Relaxed structures: amorphous Ge33Se47Te20

A learned potential made each cell by melting and quenching, and DFT then relaxed it at 0 K.

A cell of the glass, with its volume free (Ge33Se47Te20), relaxed in r2SCAN+rVV10:
100
Lattice="14.644 0 0 0 14.644 0 0 0 14.644" pbc="T T T"
Te 0.734 7.11 0.046
Te 14.437 2.868 0.157
Ge 9.345 8.567 0.19
Se 3.649 2.273 0.382
Se 7.051 2.467 0.365
Se 12.613 13.763 0.489
Se 8.782 13.321 0.897
Ge 12.93 7.895 1.017
Se 10.57 2.291 1.259
Se 0.52 11.125 1.257
Se 5.19 13.618 1.364
Ge 10.684 14.579 1.628
Se 11.793 5.982 1.788
Ge 7.175 6.305 2.333
Se 5.396 4.721 2.488
Ge 1.726 6.827 2.523
Te 9.329 9.376 2.64
Ge 14.001 9.537 2.569
Ge 7.211 13.789 2.591
Se 5.899 8.283 2.848
Ge 4.161 6.653 3.134
Te 0.757 0.35 3.248
Te 0.677 4.624 3.375
Ge 10.521 7.22 3.412
Se 12.697 11.239 3.479
Se 7.571 1.259 3.641
Se 11.067 13.965 3.865
Se 8.814 5.633 3.989
Se 1.01 8.565 3.98
Se 7.201 12.097 4.25
Te 3.104 11.552 4.646
Se 14.006 1.767 4.872
Se 4.557 0.408 4.977
Ge 9.355 0.551 4.99
Se 12.223 7.702 4.972
Ge 2.405 14.01 5.002
Ge 5.249 12.812 5.427
Se 3.703 6.672 5.484
Ge 12.19 10.052 5.454
Ge 1.908 5.112 5.631
Se 10.518 2.425 5.842
Te 7.536 8.134 6.027
Se 2.919 3.083 6.292
Se 10.276 11.104 6.343
Ge 0.904 1.883 6.702
Se 14.206 10.316 6.69
Se 8.79 14.214 7.103
Se 11.819 4.944 7.19
Se 1.499 14.305 7.183
Te 5.508 9.534 7.312
Se 0.795 6.27 7.388
Se 9.591 7.983 7.543
Se 12.58 13.974 7.475
Ge 10.738 0.84 7.642
Te 5.534 12.39 7.962
Ge 11.389 12.048 8.275
Ge 13.83 4.856 8.418
Te 5.367 1.042 8.524
Te 8.005 4.161 8.604
Ge 10.104 5.842 8.592
Se 14.419 2.554 8.67
Te 13.011 10.13 8.92
Se 4.982 6.154 9
Ge 7.878 10.319 9.245
Se 2.844 9.153 9.459
Se 11.006 1.889 9.727
Ge 3.682 3.881 9.686
Se 2.235 12.723 10.164
Te 9.895 12.048 10.337
Ge 8.787 2.384 10.525
Se 11.058 6.579 10.626
Se 8.303 8.169 10.604
Ge 3.674 7.267 10.66
Ge 6.367 1.467 10.796
Ge 6.83 5.692 10.757
Te 13.586 5.86 10.784
Se 6.066 11.028 10.954
Ge 2.092 10.598 11.183
Se 13.314 13.629 11.275
Se 1.852 1.596 11.452
Te 2.063 5.422 11.47
Ge 0.976 14.023 11.719
Te 5.266 3.553 11.88
Te 14.369 9.946 12.048
Ge 6.783 9.117 12.083
Se 9.453 3.798 12.381
Se 5.943 14.349 12.414
Te 9.648 14.518 12.525
Se 5.113 7.39 12.595
Se 12.981 2.483 12.789
Ge 12.227 0.197 13.029
Te 3.49 10.576 13.375
Ge 1.805 1.511 13.825
Se 11.598 8.799 13.896
Se 7.941 10.211 13.876
Ge 9.167 2.021 13.975
Se 1.542 13.805 14.027
Ge 1.193 9.755 14.146
Ge 5.485 0.793 14.472
Te 8.211 6.217 14.59

A cell of the glass, with its volume free (Ge33Se47Te20), relaxed in r2SCAN+rVV10:
100
Lattice="14.649 0 0 0 14.649 0 0 0 14.649" pbc="T T T"
Se 9.383 6.983 0.375
Ge 13.393 9.45 0.534
Ge 8.632 4.713 0.574
Te 1.581 5.392 0.678
Ge 13.697 5.746 0.681
Te 5.676 6.627 1.16
Te 1.67 1.075 1.518
Se 0.498 10.653 1.641
Se 4.035 12.276 1.658
Se 12.522 4 1.816
Se 12.889 7.573 1.9
Te 8.577 12.782 2.173
Ge 8.484 7.944 2.383
Se 6.389 9.059 2.504
Se 8.693 3.97 2.861
Se 10.25 9.431 3.011
Se 12.544 12.321 3.017
Ge 2.884 13.933 2.958
Ge 1.871 5.664 3.243
Ge 4.938 5.997 3.585
Se 14.018 1.278 3.7
Se 6.185 1.463 3.666
Se 3.161 7.632 3.706
Te 3.604 3.813 3.845
Ge 8.474 6.051 3.956
Ge 10.47 12.991 3.962
Ge 7.925 14.529 4.007
Se 10.134 0.67 4.45
Se 1.468 12.605 4.369
Ge 13.992 13.656 4.356
Ge 6.583 10.944 4.481
Se 14.646 5.723 4.708
Te 4.377 0.153 4.921
Ge 10.347 8.608 5.223
Se 6.533 6.21 5.354
Se 10.325 6.25 5.446
Se 4.478 10.794 5.738
Se 12.386 9.542 5.937
Se 7.319 13.32 6.033
Ge 13.726 1.552 6.094
Ge 9.403 12.1 6.145
Ge 4.265 8.438 6.328
Te 8.262 9.706 6.441
Se 12.107 3.153 6.503
Se 13.125 13.906 6.552
Ge 7.732 3.507 6.672
Ge 0.93 6.605 6.73
Se 1.66 8.956 6.679
Se 1.103 2.021 7.25
Se 2.868 5.307 7.325
Se 5.516 2.672 7.581
Te 2.394 12.9 7.648
Se 9.193 1.663 7.934
Se 13.606 6.417 8.054
Ge 12.573 8.576 8.124
Se 10.549 12.351 8.231
Se 7.888 5.236 8.479
Ge 11.67 1.7 8.558
Se 5.053 8.325 8.839
Ge 1.305 0.278 8.883
Ge 1.456 9.571 9.076
Ge 3.6 6.558 9.229
Te 10.481 7.773 9.32
Ge 6.294 3.848 9.436
Te 13.752 10.543 9.363
Se 2.968 11.369 9.618
Se 7.06 13.679 9.623
Ge 8.905 12.255 9.931
Ge 8.356 0.986 10.028
Se 12.066 3.442 10.333
Se 7.546 10.236 10.264
Te 13.869 14.31 10.309
Te 2.957 1.275 10.63
Te 1.548 7.405 10.582
Se 4.573 4.995 10.822
Se 7.001 2.489 11.258
Te 1.287 3.329 11.324
Ge 13.657 2.033 11.363
Se 10.206 0.616 11.472
Se 8.04 6.658 11.529
Te 4.123 9.186 11.809
Te 11.146 9.315 11.882
Te 10.361 12.712 12.007
Ge 8.631 8.85 12.112
Ge 6.114 10.839 12.268
Ge 5.837 6.534 12.639
Se 5.663 13.132 12.684
Se 1.735 12.532 13.049
Se 12.931 5.357 13.098
Se 14.571 9.014 13.144
Se 13.082 1.411 13.616
Se 9.715 3.154 13.816
Se 7.549 9.901 13.929
Ge 3.741 13.225 14.122
Ge 12.027 3.44 14.22
Ge 1.537 10.451 14.177
Te 3.81 1.131 14.434
Te 6.188 4.16 14.383
Se 3.629 9.353 14.352
Te 11.209 10.682 14.594

A cell of the glass, with its volume free (Ge33Se47Te20), relaxed in r2SCAN+rVV10:
100
Lattice="14.7856 0 0 0 14.7856 0 0 0 14.7856" pbc="T T T"
Se 8.163 5.012 0.048
Ge 13.87 4.542 0.066
Se 2.925 13.738 0.068
Se 14.481 2.241 0.159
Se 6.327 8.365 0.246
Se 3.241 10.145 0.229
Ge 10.495 8.628 0.622
Se 14.415 12.144 0.904
Ge 5.093 6.538 1.12
Ge 12.937 8.112 1.24
Ge 1.963 11.903 1.203
Se 6.378 12.628 1.173
Te 6.07 1.85 1.257
Se 9.482 10.693 1.285
Ge 9.881 0.44 2.235
Te 13.734 5.855 2.32
Se 3.27 7.378 2.393
Se 10.257 2.727 2.631
Se 9.643 7.343 2.589
Se 11.865 13.907 2.604
Se 6.18 5.25 2.799
Se 12.966 9.67 3.05
Ge 8.516 9.555 3.149
Se 6.225 9.64 3.422
Se 14.546 1.887 3.813
Te 2.205 11.63 3.784
Se 8.32 14.666 3.898
Ge 4.176 5.837 3.96
Se 2.485 4.197 4.185
Ge 11.27 8.475 4.183
Te 3.322 14.051 4.249
Ge 12.832 0.292 4.394
Se 5.342 1.916 4.85
Ge 9.107 2.088 4.791
Ge 1.133 0.413 5.172
Se 9.686 9.937 5.191
Ge 12.614 3.552 5.542
Te 6.152 11.368 5.524
Se 14.368 6.27 5.645
Se 14.229 13.586 5.63
Ge 12.136 6.977 5.919
Se 11.359 1.299 5.985
Ge 3.628 3.126 5.962
Te 10.186 5.125 6.02
Se 4.862 6.798 6.01
Te 4.007 10.302 6.824
Te 6.539 1.119 6.972
Te 1.953 1.7 7.304
Ge 4.562 4.899 7.414
Te 9.479 12.949 7.387
Te 5.311 13.485 7.648
Se 12.274 8.01 7.984
Se 13.205 3.856 8.076
Ge 14.253 6.452 8.179
Ge 10.92 4.333 8.441
Se 6.491 4.596 8.703
Se 1.214 9.104 8.719
Se 13.137 0.261 8.934
Te 2.471 5.28 8.908
Te 5.283 8.908 8.926
Te 10.406 10.842 8.852
Te 9.447 2.231 8.984
Te 7.597 13.665 9.31
Ge 3.035 7.765 9.531
Se 12.704 11.481 9.657
Ge 11.342 1.039 10.319
Se 2.037 14.118 10.311
Te 10.488 6.009 10.363
Ge 2.968 1.697 10.567
Ge 14.727 0.228 10.701
Se 0.51 2.602 10.88
Ge 5.343 4.741 10.969
Ge 0.612 8.992 11.06
Se 13.194 8.213 11.227
Ge 13.1 5.723 11.342
Se 10.159 13.967 11.342
Se 6.884 6.752 11.356
Ge 12.143 12.69 11.65
Se 2.587 7.911 11.859
Se 0.649 11.227 11.92
Se 12.064 2.515 11.978
Se 6.781 2.877 12.025
Te 5.589 11.812 12.122
Ge 9.97 3.869 12.173
Te 6.047 14.551 12.293
Se 13.713 14.183 12.678
Se 3.245 1.933 13.087
Ge 1.174 2.948 13.206
Se 9.603 8.177 13.223
Se 0.886 5.303 13.472
Se 11.742 11.155 13.453
Ge 7.575 6.955 13.578
Te 11.712 5.496 13.743
Ge 14.078 10.769 13.811
Ge 6.297 3.639 14.195
Se 4.351 5.046 14.203
Ge 4.572 12.053 14.458
Se 14.719 8.593 14.566
Se 9.428 14.665 14.742
Ge 7.036 14.594 14.775

A cell of the glass, with its volume free (Ge33Se47Te20), relaxed in r2SCAN+rVV10:
100
Lattice="14.5764 0 0 0 14.5764 0 0 0 14.5764" pbc="T T T"
Te 1.627 0.641 0.127
Te 7.754 8.335 0.223
Se 4.192 8.373 0.337
Ge 9.803 13.137 0.297
Se 2.637 4.929 0.39
Ge 0.348 12.439 0.4
Ge 2.081 7.291 0.509
Ge 11.593 4.143 0.617
Ge 6.527 0.057 0.713
Se 4.865 12.941 0.989
Te 10.913 10.931 1.125
Ge 0.53 4.195 1.179
Se 10.751 6.156 1.528
Ge 3.609 0.171 1.828
Se 5.298 1.858 1.752
Se 2.125 11.43 1.754
Se 0.372 1.927 1.935
Se 8.48 14.127 1.979
Se 11.864 2.878 2.635
Te 7.977 3.393 2.671
Ge 1.136 7.456 2.785
Ge 7.599 8.45 2.811
Se 13.926 9.054 2.826
Se 14.39 5.436 3.046
Se 6.361 10.472 3.136
Se 13.662 13.224 3.129
Ge 10.242 4.564 3.248
Se 6.407 6.57 3.625
Ge 1.29 12.581 3.65
Se 9.766 8.792 3.826
Te 2.845 -0.001 4.293
Se 4.236 4.142 4.276
Se 2.738 7.802 4.41
Se 10.816 14.331 4.801
Te 7.628 1.912 4.928
Ge 14.259 9.788 5.037
Ge 2.24 5.425 5.291
Se 10.695 5.312 5.434
Ge 6.529 10.583 5.479
Se 12.141 10.86 5.511
Te 0.718 2.586 5.635
Ge 9.441 7.319 5.649
Se 1.462 11.235 5.582
Ge 13.048 13.549 5.562
Ge 7.008 6.965 5.884
Ge 5.586 3.287 5.956
Se 8.697 11.252 6.281
Se 5.307 12.471 6.263
Se 14.255 8.196 6.791
Se 5.729 8.752 6.774
Ge 10.258 0.284 7.002
Se 13.921 4.31 6.966
Se 4.589 1.607 7.375
Ge 12.218 9.285 7.387
Se 10.776 2.537 7.588
Te 6.708 5.05 7.577
Se 3.047 5.788 7.64
Ge 7.26 12.578 7.605
Ge 2.237 1.909 7.662
Se 1.277 14.306 7.738
Se 10.296 7.969 7.777
Se 8.011 0.233 7.877
Ge 1.021 5.004 8.501
Se 11.806 13.741 8.467
Se 3.034 11.214 9.309
Ge 11.535 1.338 9.476
Se 12.546 10.296 9.513
Se 1.655 2.991 9.695
Se 7.023 11.462 9.717
Ge 2.152 13.409 9.738
Se 14.311 6.395 9.924
Se 10.249 10.659 10.091
Te 9.312 5.591 10.526
Ge 4.892 11.985 10.599
Te 5.306 4.254 10.829
Te 2.94 7.936 10.83
Se 9.664 0.94 10.92
Te 4.199 14.475 10.963
Te 13.145 2.402 11.195
Ge 0.82 9.618 11.442
Te 0.116 13.201 11.374
Se 6.726 8.134 11.45
Ge 10.896 12.647 11.722
Ge 7.102 5.829 11.891
Ge 1.214 5.95 11.864
Te 11.072 7.045 12.04
Ge 9.725 9.366 12.304
Ge 4.687 8.723 12.575
Ge 11.089 1.714 12.656
Te 6.978 0.796 12.83
Se 5.014 11.06 12.783
Se 1.63 11.693 12.798
Se 8.648 12.543 12.909
Te 5.201 2.982 13.292
Se 11.81 10.533 13.33
Te 0.062 7.907 13.492
Se 9.852 3.354 13.795
Se 13.584 4.326 13.897
Te 11.978 14.466 14.288
Te 6.891 5.595 14.497

A cell of the glass, with its volume free (Ge33Se47Te20), relaxed in r2SCAN+rVV10:
100
Lattice="14.6552 0 0 0 14.6552 0 0 0 14.6552" pbc="T T T"
Se 10.112 2.572 0.538
Te 7.611 7.852 0.716
Ge 10.188 5.265 0.927
Ge 6.107 10.402 0.91
Se 5.345 6.53 0.979
Ge 2.596 11.08 0.998
Se 9.096 14.152 1.043
Ge 4.113 0.112 1.13
Se 5.809 1.796 1.149
Te 13.086 14.409 1.112
Ge 1.298 2.948 1.173
Se 9.935 10.101 1.178
Te 2.2 5.432 1.485
Ge 13.388 5.303 2.102
Se 2.282 1.075 2.326
Se 13.883 2.868 2.325
Te 4.633 12.499 2.269
Te 2.681 8.958 2.671
Se 11.13 5.057 3.149
Te 0.039 9.172 3.344
Ge 9.479 13.696 3.326
Ge 7.827 7.514 3.383
Ge 9.758 10.711 3.479
Se 5.462 4.645 3.742
Te 8.016 4.916 3.701
Se 11.45 12.378 3.743
Te 0.974 13.087 3.824
Se 7.852 12.044 3.919
Se 5.87 8.413 4.407
Se 9.254 1.06 4.521
Te 9.996 8.423 4.581
Ge 0.529 10.921 5.2
Ge 4.884 6.365 5.267
Se 12.858 0.328 5.45
Te 2.324 6.21 5.387
Se 1.672 2.076 5.701
Ge 2.053 14.391 5.829
Se 4.358 13.885 5.943
Se 13.205 4.145 6.102
Ge 10.698 0.671 6.414
Se 5.427 2.811 6.529
Ge 14.133 2.01 6.586
Te 2.798 10.146 6.576
Te 12.974 10.606 6.638
Se 7.073 11.076 6.934
Te 13.9 7.977 7.056
Se 5.887 6.389 7.397
Se 10.453 13.234 7.544
Se 0.808 13.431 7.628
Ge 5.04 0.768 7.679
Se 10.125 2.527 7.867
Se 7.376 0.407 8.017
Ge 1.481 5.548 7.951
Ge 11.905 4.12 8.097
Ge 8.142 12.845 8.106
Ge 5.143 4.328 8.317
Se 10.651 6.164 8.302
Ge 1.39 8.926 8.469
Ge 2.422 11.969 8.573
Te 13.923 1.224 9.048
Ge 6.879 10.128 9.124
Se 2.96 3.967 9.157
Ge 12.339 7.572 9.2
Se 2.534 7.191 9.431
Se 8.115 8.128 9.352
Te 3.589 0.758 9.773
Se 4.7 9.838 9.845
Se 6.907 3.978 9.925
Se 0.834 10.7 9.887
Te 4.424 12.708 10.021
Te 13.603 3.732 10.077
Se 8.11 11.886 10.277
Se 11.572 9.547 10.39
Se 13.707 6.779 10.961
Ge 9.112 9.058 11.37
Se 10.622 2.909 11.624
Se 5.546 7.117 11.716
Ge 5.967 4.777 11.948
Se 13.693 14.32 12.014
Ge 12.021 7.92 12.248
Se 7.444 0.877 12.377
Se 9.961 6.861 12.368
Se 4.157 3.411 12.617
Se 10.613 12.313 12.765
Ge 8.798 2.657 13.11
Te 14.439 10.897 13.365
Se 3.916 14.429 13.433
Ge 5.443 1.589 13.466
Se 1.066 2.46 13.508
Ge 11.922 3.009 13.631
Te 1.947 6.434 13.576
Se 7.124 11.546 13.638
Se 7.555 4.552 13.72
Ge 4.309 7.499 13.734
Ge 12.746 12.864 13.664
Ge 13.697 1.275 13.769
Se 4.227 9.943 13.867
Se 12.643 5.218 14.253
Te 13.088 8.833 14.431
Ge 9.169 12.026 14.634

A cell of the glass, with its volume free (Ge33Se47Te20), relaxed in r2SCAN+rVV10:
100
Lattice="14.5662 0 0 0 14.5662 0 0 0 14.5662" pbc="T T T"
Se 9.049 0.841 0.092
Se 0.268 10.676 0.266
Se 14.293 14.532 0.774
Te 5.649 7.651 0.901
Se 7.937 4.122 1.199
Ge 8.174 6.409 1.228
Se 12.78 7.109 1.369
Ge 5.625 10.341 1.441
Ge 10.877 8.538 1.731
Se 7.799 11.234 1.694
Se 2.895 1.531 1.777
Te 0.918 5.125 2.352
Te 11.209 0.451 2.698
Se 4.519 4.378 2.726
Se 1.672 12.744 2.78
Se 11.694 4.18 3.078
Se 9.179 7.504 3.064
Se 5.71 14.214 3.116
Ge 1.077 0.585 3.246
Ge 4.656 6.685 3.203
Se 1.256 9.042 3.165
Se 11.968 10.124 3.155
Ge 13.548 8.324 3.266
Se 4.445 10.11 3.482
Ge 7.463 12.675 3.556
Te 6.816 3.744 3.673
Ge 2.246 6.92 3.705
Te 9.979 13.074 4.122
Ge 13.666 4.922 4.203
Ge 3.116 11.91 4.397
Ge 11.104 2.339 4.454
Se 13.267 7.037 5.245
Ge 4.503 13.849 5.188
Te 6.002 7.434 5.283
Se 7.176 11.139 5.372
Te 2.696 1.194 5.467
Se 8.962 2.309 5.514
Te 13.423 14.066 5.885
Se 14.515 3.531 5.959
Se 2.155 6.334 6.02
Se 9.797 5.917 6.16
Te 1.74 10.581 6.172
Ge 12.719 2.003 6.258
Te 5.402 3.406 6.411
Ge 4.437 5.816 6.58
Se 10.742 9.301 6.906
Se 5.955 14.496 6.988
Ge 7.297 12.564 7.248
Ge 1.064 14.464 7.209
Ge 9.559 3.817 7.287
Te 9.654 13.377 7.94
Ge 9.739 7.434 7.995
Te 2.364 12.41 8.122
Te 11.613 2.708 8.502
Se 7.443 7.95 8.491
Ge 10.642 11.033 8.538
Te 7.404 4.219 8.708
Se 12.932 11.708 8.666
Se 14.072 7.886 8.811
Se 4.454 5.955 8.965
Se 6.072 11.492 8.958
Te 0.385 1.424 9.133
Te 3.392 8.129 9.723
Se 0.971 4.748 9.825
Se 10.935 6.606 9.849
Ge 7.493 9.861 9.906
Ge 13.758 9.91 9.958
Ge 1.136 7.042 10.394
Se 3.431 1.78 10.486
Ge 9.103 5.213 10.572
Se 9.683 10.405 10.628
Se 1.299 10.544 10.977
Se 7.347 1.842 11.119
Se 10.563 14.533 11.055
Se 4.063 13.29 11.3
Ge 2.343 3.658 11.447
Te 14.501 13.674 11.514
Se 6.187 9.532 11.899
Se 12.498 9.589 11.938
Ge 5.171 2.44 12.004
Se 7.742 6.629 12.019
Te 12.695 1.383 12.168
Te 10.157 3.709 12.491
Se 4.29 4.641 12.458
Ge 5.471 11.762 12.468
Se 7.617 12.702 12.675
Se 0.765 7.174 12.784
Ge 0.13 9.458 12.809
Ge 2.323 13.238 13.027
Ge 7.305 0.449 13.06
Te 0.61 3.029 13.33
Se 11.345 5.8 13.346
Ge 10.716 14.368 13.359
Ge 9.327 7.026 13.725
Ge 13.804 12.659 13.92
Se 5.345 1.26 14.093
Se 9.958 9.278 14.201
Ge 1.817 0.822 14.359
Se 4.139 11.338 14.432
Se 11.462 12.455 14.472
